Relaxed structures from a DFT study of the aqueous equilibrium [Ni(H2O)6]²⁺ + CH5N ⇌ [Ni(CH5N)(H2O)5]²⁺ + H2O; ligand, in any protonation state: methylamine

They can include metastable forms and fragments. Learned potentials proposed many of the starting structures.

A dissolved species (1 C, 15 H, 1 N, 1 Ni and 5 O atoms, charge +2, triplet), relaxed in B3LYP-D4 in a continuum of water:
23
pbc="F F F"
Ni 0.194 0.391 0.299
C -0.781 -1.948 -1.423
N -0.537 -0.493 -1.422
H -1.152 -2.298 -2.398
H 0.154 -2.475 -1.188
H -1.522 -2.196 -0.651
H 0.118 -0.26 -2.174
H -1.404 -0.004 -1.664
O 0.131 -1.32 1.524
O 0.367 2.258 -0.669
O -1.743 0.933 0.915
O 2.173 -0.121 -0.2
O 0.992 1.368 1.998
H 0.724 0.972 2.843
H 2.829 0.404 0.287
H 0.998 2.265 -1.407
H 0.714 -2.031 1.214
H -2.422 0.249 0.789
H 2.415 -0.028 -1.136
H 0.761 2.308 2.067
H -1.79 1.166 1.857
H -0.468 2.585 -1.043
H -0.75 -1.724 1.582

A dissolved species (1 C, 15 H, 1 N, 1 Ni and 5 O atoms, charge +2, triplet), relaxed in B3LYP-D4 in a continuum of water:
23
pbc="F F F"
Ni -0.174 -0.33 -0.352
C 1.233 1.386 1.759
N 0.23 1.419 0.678
H 1.351 2.373 2.233
H 0.924 0.66 2.522
H 2.202 1.071 1.349
H -0.662 1.754 1.055
H 0.503 2.12 -0.016
O 1.284 0.107 -1.803
O 1.252 -1.543 0.609
O -1.676 0.625 -1.487
O -1.576 -0.933 1.098
O -0.62 -2.062 -1.482
H -1.542 -2.122 -1.781
H 1.108 -1.623 1.566
H -1.345 1.341 -2.053
H 1.148 -0.385 -2.629
H -2.118 -0.224 1.482
H -2.382 1.027 -0.955
H -2.212 -1.591 0.773
H -0.444 -2.895 -1.015
H 1.355 1.039 -2.068
H 2.161 -1.213 0.518

A dissolved species (1 C, 15 H, 1 N, 1 Ni and 5 O atoms, charge +2, triplet), relaxed in B3LYP-D4 in a continuum of water:
23
pbc="F F F"
Ni 0.342 0.363 -0.041
C -1.697 -1.915 -0.164
N -1.414 -0.606 0.457
H -2.696 -2.287 0.111
H -0.947 -2.647 0.165
H -1.64 -1.822 -1.257
H -2.168 0.046 0.223
H -1.447 -0.7 1.476
O 2.117 1.397 -0.563
O -0.509 2.189 0.584
O -0.316 0.777 -1.998
O 1.219 0.073 1.854
O 1.318 -1.345 -0.783
H 1.999 2.075 -1.248
H 2.546 1.851 0.18
H -0.882 2.189 1.481
H 0.132 2.919 0.577
H -1.165 1.248 -2.028
H -0.453 -0.025 -2.528
H 0.664 0.358 2.597
H 1.44 -0.854 2.043
H 2.26 -1.159 -0.931
H 1.299 -2.126 -0.206

A dissolved species (1 C, 15 H, 1 N, 1 Ni and 5 O atoms, charge +2, triplet), relaxed in B3LYP-D4 in a continuum of water:
23
pbc="F F F"
Ni -0.019 -0.181 -0.409
C 0.273 0.854 2.453
N -0.711 0.549 1.396
H 1.028 1.548 2.061
H -0.206 1.309 3.334
H 0.776 -0.071 2.765
H -1.4 -0.117 1.755
H -1.243 1.396 1.18
O -1.821 0.421 -1.329
O 0.65 -0.921 -2.279
O 1.831 -0.846 0.336
O 0.916 1.636 -0.916
O -0.863 -2.076 -0.029
H 1.786 -1.393 1.137
H 0.02 -1.505 -2.732
H 1.561 1.923 -0.249
H -1.77 -2.166 -0.364
H -1.784 0.361 -2.297
H -2.103 1.332 -1.142
H 0.299 2.381 -1.007
H 2.287 -1.395 -0.323
H -0.371 -2.815 -0.422
H 0.861 -0.223 -2.919

A dissolved species with 12 outer waters (1 C, 39 H, 1 N, 1 Ni and 17 O atoms, charge +2, triplet), relaxed in B3LYP-D4 in a continuum of water:
59
pbc="F F F"
Ni 0.125 -0.184 0.274
C -0.751 -2.251 -1.848
N -0.895 -0.85 -1.416
H -1.338 -2.457 -2.757
H 0.305 -2.467 -2.054
H -1.093 -2.919 -1.049
H -0.6 -0.232 -2.176
H -1.886 -0.644 -1.276
O -0.191 -1.967 1.392
O 0.269 1.781 -0.534
O -1.736 0.458 1.096
O 1.916 -0.928 -0.554
O 1.295 0.545 1.914
H 1.029 0.09 2.748
H 2.715 -0.523 -0.143
H 0.95 1.966 -1.234
H 0.392 -2.699 1.071
H -2.3 -0.348 1.199
H 1.993 -0.765 -1.534
H 1.091 1.5 2.057
H -1.664 0.869 1.999
H -0.604 2.034 -0.906
H -1.13 -2.239 1.268
O 0.1 -0.863 3.911
H -0.062 -1.475 3.158
H 0.559 -1.379 4.591
O -4.168 -2.119 -1.265
H -4.095 -1.244 -1.723
H -3.724 -2.747 -1.855
O -2.456 2.046 -0.981
H -2.886 2.884 -0.752
H -2.373 1.542 -0.134
O -4.013 0.331 -2.488
H -3.595 0.267 -3.361
H -3.456 0.975 -1.986
O -1.375 1.573 3.528
H -0.727 2.221 3.188
H -0.84 0.829 3.868
O 3.808 0.396 0.917
H 4.479 -0.056 1.451
H 3.01 0.493 1.491
O 4.354 2.491 -0.761
H 4.389 3.318 -0.256
H 4.205 1.783 -0.088
O 1.689 -3.559 0.267
H 2.418 -3.803 0.856
H 1.947 -2.69 -0.12
O 0.422 3.122 1.893
H 0.357 2.892 0.938
H 1.043 3.864 1.953
O -2.909 -1.992 1.116
H -3.388 -2.077 0.247
H -3.522 -2.306 1.797
O 2.195 2.266 -2.352
H 2.103 3.042 -2.925
H 3.014 2.417 -1.804
O 2.137 -0.338 -3.166
H 1.323 -0.521 -3.659
H 2.145 0.64 -3.028
